Relaxed crystal structures

Ni3Pt7 (C2/m), relaxed in r2SCAN:
{"group": "C2/m", "cell": {"a": 13.837, "b": 3.852, "c": 5.409, "beta": 101.96}, "sites": [["Ni", "2a", 0, 0, 0], ["Ni", "4i", 0.2, 0, 0.6044], ["Pt", "2c", 0, 0, 0.5], ["Pt", "4i", 0.2031, 0, 0.1123], ["Pt", "4i", 0.3928, 0, 0.6833], ["Pt", "4i", 0.4038, 0, 0.1889]]}

LaPt6Ga4 (P-6m2), relaxed in r2SCAN:
{"group": "P-6m2", "cell": {"a": 7.318, "c": 3.973}, "sites": [["La", "1a", 0, 0, 0], ["Pt", "3j", 0.5333, 0.4667, 0], ["Pt", "3k", 0.1982, 0.8018, 0.5], ["Ga", "1c", "1/3", "2/3", 0], ["Ga", "3k", 0.8003, 0.1997, 0.5]]}

Ni13In9 (C2/m), relaxed in r2SCAN:
{"group": "C2/m", "cell": {"a": 10.401, "b": 8.354, "c": 8.999, "beta": 125.36}, "sites": [["Ni", "2a", 0, 0, 0], ["Ni", "4f", 0.25, 0.25, 0.5], ["Ni", "4h", 0, 0.264, 0.5], ["Ni", "4i", 0.2601, 0, 0.0199], ["Ni", "4i", 0.4528, 0, 0.6764], ["Ni", "8j", 0.1946, 0.2579, 0.1595], ["In", "2b", 0, 0.5, 0], ["In", "4i", 0.1753, 0, 0.6177], ["In", "4i", 0.2903, 0, 0.3342], ["In", "8j", 0.0414, 0.2115, 0.8097]]}

Ni13In9 (C2/m), relaxed in PBEsol:
{"group": "C2/m", "cell": {"a": 10.361, "b": 8.308, "c": 8.959, "beta": 125.37}, "sites": [["Ni", "2a", 0, 0, 0], ["Ni", "4f", 0.25, 0.25, 0.5], ["Ni", "4h", 0, 0.2652, 0.5], ["Ni", "4i", 0.2606, 0, 0.0203], ["Ni", "4i", 0.4543, 0, 0.6767], ["Ni", "8j", 0.1955, 0.2585, 0.1585], ["In", "2b", 0, 0.5, 0], ["In", "4i", 0.1752, 0, 0.6168], ["In", "4i", 0.2889, 0, 0.3337], ["In", "8j", 0.0397, 0.21, 0.8085]]}
